Relaxed structures from a DFT study of H2S adsorbed on fluorinated rutile TiO2(110), with 5.2 terminal F and 5.2 bridging F per nm²

They can include metastable forms and reference structures, such as a clean host or a free molecule. Learned potentials proposed many of the starting structures, and made any amorphous part.

A slab (F12H14O72STi36), relaxed in r2SCAN+rVV10 with the first 54 atoms held:
135
Lattice="10.9719 0 0 3.3121 10.4601 0 0 0 28" pbc="T T F"
H 0.694 0.504 5
H 3.074 2.247 5
H 5.455 3.991 5
H 7.835 5.734 5
H 10.216 7.477 5
H 12.597 9.221 5
H 6.2 1.511 5.433
O 2.484 1.582 5.391
O 4.865 3.325 5.391
H 8.581 3.255 5.433
H 10.962 4.998 5.433
O 7.245 5.068 5.391
H 2.371 6.741 5.433
O 9.626 6.812 5.391
H 4.751 8.485 5.433
O 12.007 8.555 5.391
H 7.132 10.228 5.433
O 3.415 10.299 5.391
O 6.676 0.872 6.001
O 9.057 2.615 6.001
O 11.438 4.358 6.001
O 2.846 6.102 6.001
O 5.227 7.845 6.001
O 7.608 9.588 6.001
Ti 0 0 7.27
Ti 5.486 0 7.27
O 9.032 0.152 7.27
O 4.321 1.591 7.27
Ti 2.381 1.743 7.27
Ti 7.867 1.743 7.27
O 11.413 1.895 7.27
O 6.701 3.335 7.27
Ti 4.761 3.487 7.27
Ti 10.247 3.487 7.27
O 2.821 3.639 7.27
O 9.082 5.078 7.27
Ti 1.656 5.23 7.27
Ti 7.142 5.23 7.27
O 5.202 5.382 7.27
O 11.463 6.821 7.27
Ti 4.037 6.973 7.27
Ti 9.523 6.973 7.27
O 7.583 7.125 7.27
O 2.871 8.565 7.27
Ti 6.417 8.717 7.27
Ti 11.903 8.717 7.27
O 9.963 8.869 7.27
O 5.252 10.308 7.27
O 6.676 0.872 8.538
O 9.057 2.615 8.538
O 11.438 4.358 8.538
O 2.846 6.102 8.538
O 5.227 7.845 8.538
O 7.608 9.588 8.538
O 2.406 1.734 9.281
O 4.785 3.477 9.282
O 7.167 5.22 9.281
O 9.547 6.963 9.281
O 11.928 8.708 9.281
O 3.337 10.451 9.281
O 8.619 0.722 10.529
Ti 6.682 0.849 10.497
O 4.761 0.998 10.544
O 11 2.466 10.531
Ti 9.058 2.597 10.496
O 7.14 2.741 10.544
O 2.409 4.208 10.529
Ti 11.441 4.34 10.5
O 9.521 4.485 10.546
O 4.789 5.952 10.53
Ti 2.85 6.079 10.499
O 11.902 6.228 10.542
O 7.171 7.697 10.529
Ti 5.229 7.827 10.496
O 3.311 7.971 10.546
O 9.551 9.439 10.53
Ti 7.609 9.57 10.497
O 5.692 9.716 10.543
Ti 1.154 0.826 10.572
Ti 3.542 2.568 10.566
Ti 5.922 4.314 10.576
Ti 8.3 6.058 10.572
Ti 10.681 7.798 10.574
Ti 13.06 9.54 10.574
O 2.395 1.739 11.823
O 4.774 3.482 11.824
O 7.154 5.225 11.822
O 9.537 6.968 11.822
O 11.916 8.71 11.822
O 3.325 10.456 11.821
O 6.697 0.856 12.522
O 9.072 2.597 12.519
O 11.462 4.348 12.524
O 2.858 6.081 12.522
O 5.249 7.83 12.517
O 7.626 9.572 12.521
Ti 5.454 0.052 13.709
Ti 7.835 1.796 13.715
Ti 10.216 3.541 13.701
Ti 12.593 5.286 13.737
Ti 4.002 7.025 13.699
Ti 6.384 8.77 13.713
O 9.03 0.167 13.807
O 4.359 1.553 13.766
O 11.412 1.911 13.803
O 6.74 3.297 13.772
O 2.819 3.651 13.819
O 9.116 5.04 13.77
O 5.197 5.394 13.806
O 11.499 6.782 13.78
O 7.579 7.14 13.806
O 2.908 8.529 13.767
O 9.961 8.883 13.806
O 5.287 10.266 13.766
Ti 10.949 0.039 13.902
Ti 2.355 1.785 13.884
Ti 4.737 3.526 13.897
Ti 7.117 5.271 13.902
Ti 9.496 7.015 13.905
Ti 11.878 8.761 13.904
F 6.688 0.864 15.02
F 9.073 2.608 15.017
F 11.437 4.346 15.02
F 2.866 6.109 15.017
F 5.237 7.837 15.015
F 7.619 9.583 15.019
F 2.436 1.664 15.646
F 4.821 3.424 15.656
F 7.183 5.181 15.656
F 9.566 6.923 15.656
F 11.953 8.668 15.656
F 3.362 10.41 15.654
H 2.484 3.154 17.366
H 3.664 4.628 17.735
S 2.348 4.396 17.859

A slab (F12H14O72STi36), relaxed in r2SCAN+rVV10 with the first 54 atoms held:
135
Lattice="10.9719 0 0 3.3121 10.4601 0 0 0 28" pbc="T T F"
H 0.694 0.504 5
H 3.074 2.247 5
H 5.455 3.991 5
H 7.835 5.734 5
H 10.216 7.477 5
H 12.597 9.221 5
H 6.2 1.511 5.433
O 2.484 1.582 5.391
O 4.865 3.325 5.391
H 8.581 3.255 5.433
H 10.962 4.998 5.433
O 7.245 5.068 5.391
H 2.371 6.741 5.433
O 9.626 6.812 5.391
H 4.751 8.485 5.433
O 12.007 8.555 5.391
H 7.132 10.228 5.433
O 3.415 10.299 5.391
O 6.676 0.872 6.001
O 9.057 2.615 6.001
O 11.438 4.358 6.001
O 2.846 6.102 6.001
O 5.227 7.845 6.001
O 7.608 9.588 6.001
Ti 0 0 7.27
Ti 5.486 0 7.27
O 9.032 0.152 7.27
O 4.321 1.591 7.27
Ti 2.381 1.743 7.27
Ti 7.867 1.743 7.27
O 11.413 1.895 7.27
O 6.701 3.335 7.27
Ti 4.761 3.487 7.27
Ti 10.247 3.487 7.27
O 2.821 3.639 7.27
O 9.082 5.078 7.27
Ti 1.656 5.23 7.27
Ti 7.142 5.23 7.27
O 5.202 5.382 7.27
O 11.463 6.821 7.27
Ti 4.037 6.973 7.27
Ti 9.523 6.973 7.27
O 7.583 7.125 7.27
O 2.871 8.565 7.27
Ti 6.417 8.717 7.27
Ti 11.903 8.717 7.27
O 9.963 8.869 7.27
O 5.252 10.308 7.27
O 6.676 0.872 8.538
O 9.057 2.615 8.538
O 11.438 4.358 8.538
O 2.846 6.102 8.538
O 5.227 7.845 8.538
O 7.608 9.588 8.538
O 2.405 1.736 9.28
O 4.784 3.479 9.282
O 7.166 5.222 9.281
O 9.546 6.965 9.281
O 11.928 8.709 9.281
O 3.337 10.453 9.28
O 8.619 0.723 10.533
Ti 6.677 0.854 10.5
O 4.759 1 10.54
O 11.001 2.467 10.531
Ti 9.06 2.596 10.496
O 7.141 2.743 10.544
O 2.408 4.211 10.532
Ti 11.44 4.34 10.497
O 9.521 4.486 10.542
O 4.788 5.953 10.531
Ti 2.848 6.086 10.498
O 11.902 6.23 10.543
O 7.17 7.697 10.533
Ti 5.231 7.825 10.496
O 3.31 7.973 10.542
O 9.55 9.441 10.53
Ti 7.611 9.572 10.499
O 5.692 9.716 10.545
Ti 1.156 0.824 10.571
Ti 3.54 2.573 10.566
Ti 5.921 4.314 10.577
Ti 8.301 6.057 10.571
Ti 10.68 7.8 10.574
Ti 13.059 9.542 10.574
O 2.396 1.74 11.823
O 4.775 3.48 11.824
O 7.154 5.224 11.822
O 9.536 6.969 11.822
O 11.916 8.711 11.822
O 3.327 10.454 11.821
O 6.683 0.859 12.522
O 9.074 2.607 12.518
O 11.451 4.349 12.521
O 2.861 6.093 12.522
O 5.238 7.832 12.519
O 7.629 9.584 12.523
Ti 5.451 0.058 13.736
Ti 7.83 1.8 13.703
Ti 10.21 3.544 13.713
Ti 12.591 5.289 13.709
Ti 4.002 7.03 13.716
Ti 6.383 8.775 13.7
O 9.03 0.17 13.799
O 4.354 1.556 13.789
O 11.405 1.913 13.797
O 6.733 3.3 13.775
O 2.817 3.658 13.798
O 9.115 5.043 13.775
O 5.196 5.4 13.805
O 11.495 6.788 13.774
O 7.577 7.142 13.799
O 2.905 8.53 13.775
O 9.958 8.887 13.81
O 5.288 10.276 13.77
Ti 10.946 0.044 13.901
Ti 2.349 1.793 13.884
Ti 4.735 3.534 13.9
Ti 7.116 5.276 13.903
Ti 9.494 7.02 13.902
Ti 11.876 8.765 13.905
F 6.707 0.866 15.014
F 9.067 2.61 15.015
F 11.45 4.353 15.019
F 2.856 6.096 15.02
F 5.239 7.844 15.017
F 7.61 9.57 15.02
F 2.401 1.712 15.649
F 4.792 3.45 15.659
F 7.182 5.188 15.655
F 9.562 6.926 15.655
F 11.95 8.671 15.656
F 3.36 10.415 15.653
H 3.918 1.543 17.331
S 5.009 0.958 17.851
H 7.624 10.334 18.227

A slab (F12H14O72STi36), relaxed in r2SCAN+rVV10 with the first 54 atoms held:
135
Lattice="10.9719 0 0 3.3121 10.4601 0 0 0 28" pbc="T T F"
H 0.694 0.504 5
H 3.074 2.247 5
H 5.455 3.991 5
H 7.835 5.734 5
H 10.216 7.477 5
H 12.597 9.221 5
H 6.2 1.511 5.433
O 2.484 1.582 5.391
O 4.865 3.325 5.391
H 8.581 3.255 5.433
H 10.962 4.998 5.433
O 7.245 5.068 5.391
H 2.371 6.741 5.433
O 9.626 6.812 5.391
H 4.751 8.485 5.433
O 12.007 8.555 5.391
H 7.132 10.228 5.433
O 3.415 10.299 5.391
O 6.676 0.872 6.001
O 9.057 2.615 6.001
O 11.438 4.358 6.001
O 2.846 6.102 6.001
O 5.227 7.845 6.001
O 7.608 9.588 6.001
Ti 0 0 7.27
Ti 5.486 0 7.27
O 9.032 0.152 7.27
O 4.321 1.591 7.27
Ti 2.381 1.743 7.27
Ti 7.867 1.743 7.27
O 11.413 1.895 7.27
O 6.701 3.335 7.27
Ti 4.761 3.487 7.27
Ti 10.247 3.487 7.27
O 2.821 3.639 7.27
O 9.082 5.078 7.27
Ti 1.656 5.23 7.27
Ti 7.142 5.23 7.27
O 5.202 5.382 7.27
O 11.463 6.821 7.27
Ti 4.037 6.973 7.27
Ti 9.523 6.973 7.27
O 7.583 7.125 7.27
O 2.871 8.565 7.27
Ti 6.417 8.717 7.27
Ti 11.903 8.717 7.27
O 9.963 8.869 7.27
O 5.252 10.308 7.27
O 6.676 0.872 8.538
O 9.057 2.615 8.538
O 11.438 4.358 8.538
O 2.846 6.102 8.538
O 5.227 7.845 8.538
O 7.608 9.588 8.538
O 2.405 1.736 9.281
O 4.785 3.479 9.281
O 7.166 5.222 9.281
O 9.546 6.965 9.282
O 11.927 8.709 9.281
O 3.335 10.451 9.281
O 8.619 0.724 10.533
Ti 6.679 0.852 10.495
O 4.759 0.999 10.542
O 10.999 2.467 10.53
Ti 9.06 2.599 10.5
O 7.141 2.743 10.544
O 2.408 4.21 10.533
Ti 11.439 4.34 10.499
O 9.52 4.486 10.54
O 4.79 5.954 10.53
Ti 2.849 6.083 10.495
O 11.902 6.229 10.544
O 7.169 7.697 10.531
Ti 5.229 7.827 10.497
O 3.311 7.973 10.542
O 9.55 9.44 10.531
Ti 7.61 9.571 10.497
O 5.691 9.716 10.543
Ti 1.157 0.827 10.576
Ti 3.537 2.569 10.572
Ti 5.918 4.311 10.573
Ti 8.301 6.059 10.566
Ti 10.683 7.801 10.576
Ti 13.063 9.544 10.57
O 2.393 1.738 11.822
O 4.776 3.481 11.821
O 7.157 5.225 11.823
O 9.536 6.967 11.823
O 11.916 8.71 11.821
O 3.325 10.456 11.822
O 6.688 0.859 12.518
O 9.078 2.611 12.524
O 11.443 4.344 12.522
O 2.864 6.094 12.517
O 5.241 7.836 12.521
O 7.622 9.579 12.521
Ti 5.451 0.057 13.715
Ti 7.831 1.802 13.701
Ti 10.213 3.542 13.738
Ti 12.592 5.286 13.698
Ti 4 7.03 13.714
Ti 6.38 8.776 13.709
O 9.026 0.168 13.801
O 4.355 1.557 13.775
O 11.407 1.914 13.812
O 6.736 3.302 13.771
O 2.818 3.657 13.798
O 9.116 5.043 13.79
O 5.196 5.401 13.799
O 11.494 6.786 13.773
O 7.578 7.144 13.798
O 2.905 8.53 13.774
O 9.958 8.888 13.803
O 5.286 10.274 13.775
Ti 10.943 0.046 13.905
Ti 2.354 1.79 13.905
Ti 4.735 3.532 13.901
Ti 7.112 5.279 13.885
Ti 9.496 7.019 13.896
Ti 11.876 8.762 13.9
F 6.688 0.869 15.017
F 9.058 2.598 15.02
F 11.468 4.357 15.016
F 2.855 6.097 15.015
F 5.239 7.84 15.019
F 7.618 9.582 15.02
F 2.428 1.7 15.656
F 4.806 3.444 15.654
F 7.164 5.196 15.651
F 9.557 6.945 15.658
F 11.945 8.665 15.654
F 3.354 10.409 15.656
H 8.596 4.772 17.373
H 10.345 5.5 17.714
S 9.748 4.31 17.886

A slab (F12H14O72STi36), relaxed in r2SCAN+rVV10 with the first 54 atoms held:
135
Lattice="10.9719 0 0 3.3121 10.4601 0 0 0 28" pbc="T T F"
H 0.694 0.504 5
H 3.074 2.247 5
H 5.455 3.991 5
H 7.835 5.734 5
H 10.216 7.477 5
H 12.597 9.221 5
H 6.2 1.511 5.433
O 2.484 1.582 5.391
O 4.865 3.325 5.391
H 8.581 3.255 5.433
H 10.962 4.998 5.433
O 7.245 5.068 5.391
H 2.371 6.741 5.433
O 9.626 6.812 5.391
H 4.751 8.485 5.433
O 12.007 8.555 5.391
H 7.132 10.228 5.433
O 3.415 10.299 5.391
O 6.676 0.872 6.001
O 9.057 2.615 6.001
O 11.438 4.358 6.001
O 2.846 6.102 6.001
O 5.227 7.845 6.001
O 7.608 9.588 6.001
Ti 0 0 7.27
Ti 5.486 0 7.27
O 9.032 0.152 7.27
O 4.321 1.591 7.27
Ti 2.381 1.743 7.27
Ti 7.867 1.743 7.27
O 11.413 1.895 7.27
O 6.701 3.335 7.27
Ti 4.761 3.487 7.27
Ti 10.247 3.487 7.27
O 2.821 3.639 7.27
O 9.082 5.078 7.27
Ti 1.656 5.23 7.27
Ti 7.142 5.23 7.27
O 5.202 5.382 7.27
O 11.463 6.821 7.27
Ti 4.037 6.973 7.27
Ti 9.523 6.973 7.27
O 7.583 7.125 7.27
O 2.871 8.565 7.27
Ti 6.417 8.717 7.27
Ti 11.903 8.717 7.27
O 9.963 8.869 7.27
O 5.252 10.308 7.27
O 6.676 0.872 8.538
O 9.057 2.615 8.538
O 11.438 4.358 8.538
O 2.846 6.102 8.538
O 5.227 7.845 8.538
O 7.608 9.588 8.538
O 2.405 1.735 9.281
O 4.785 3.478 9.282
O 7.166 5.221 9.281
O 9.546 6.964 9.282
O 11.928 8.708 9.281
O 3.336 10.451 9.282
O 8.62 0.724 10.531
Ti 6.68 0.853 10.499
O 4.761 1 10.54
O 11.002 2.467 10.53
Ti 9.061 2.598 10.496
O 7.142 2.743 10.544
O 2.41 4.211 10.53
Ti 11.442 4.34 10.497
O 9.523 4.486 10.542
O 4.79 5.953 10.529
Ti 2.849 6.086 10.497
O 11.903 6.23 10.543
O 7.171 7.698 10.531
Ti 5.233 7.825 10.495
O 3.312 7.973 10.542
O 9.552 9.441 10.53
Ti 7.611 9.574 10.498
O 5.693 9.716 10.544
Ti 1.17 0.834 10.579
Ti 3.552 2.58 10.56
Ti 5.937 4.325 10.574
Ti 8.316 6.068 10.569
Ti 10.694 7.811 10.578
Ti 13.074 9.552 10.567
O 2.397 1.739 11.82
O 4.777 3.481 11.822
O 7.156 5.225 11.818
O 9.537 6.97 11.821
O 11.917 8.712 11.82
O 3.327 10.456 11.821
O 6.685 0.857 12.523
O 9.076 2.605 12.518
O 11.452 4.347 12.521
O 2.862 6.091 12.52
O 5.24 7.832 12.517
O 7.63 9.584 12.521
Ti 5.453 0.054 13.735
Ti 7.83 1.8 13.702
Ti 10.214 3.541 13.714
Ti 12.592 5.289 13.709
Ti 4.003 7.03 13.712
Ti 6.385 8.773 13.7
O 9.03 0.17 13.802
O 4.357 1.556 13.786
O 11.409 1.913 13.801
O 6.736 3.3 13.769
O 2.818 3.656 13.796
O 9.117 5.043 13.774
O 5.198 5.401 13.797
O 11.497 6.786 13.772
O 7.579 7.142 13.798
O 2.908 8.53 13.772
O 9.959 8.887 13.81
O 5.289 10.275 13.77
Ti 10.946 0.045 13.9
Ti 2.356 1.787 13.892
Ti 4.732 3.535 13.881
Ti 7.117 5.274 13.9
Ti 9.495 7.018 13.905
Ti 11.878 8.763 13.902
F 6.699 0.874 15.02
F 9.067 2.61 15.016
F 11.453 4.352 15.019
F 2.859 6.094 15.018
F 5.24 7.842 15.015
F 7.611 9.569 15.016
F 4.803 3.461 15.648
F 2.413 1.708 15.653
F 7.179 5.185 15.652
F 9.563 6.924 15.655
F 11.954 8.666 15.653
F 3.363 10.415 15.653
H 4.646 1.934 17.276
H 3.555 0.434 17.783
S 4.853 0.76 17.894
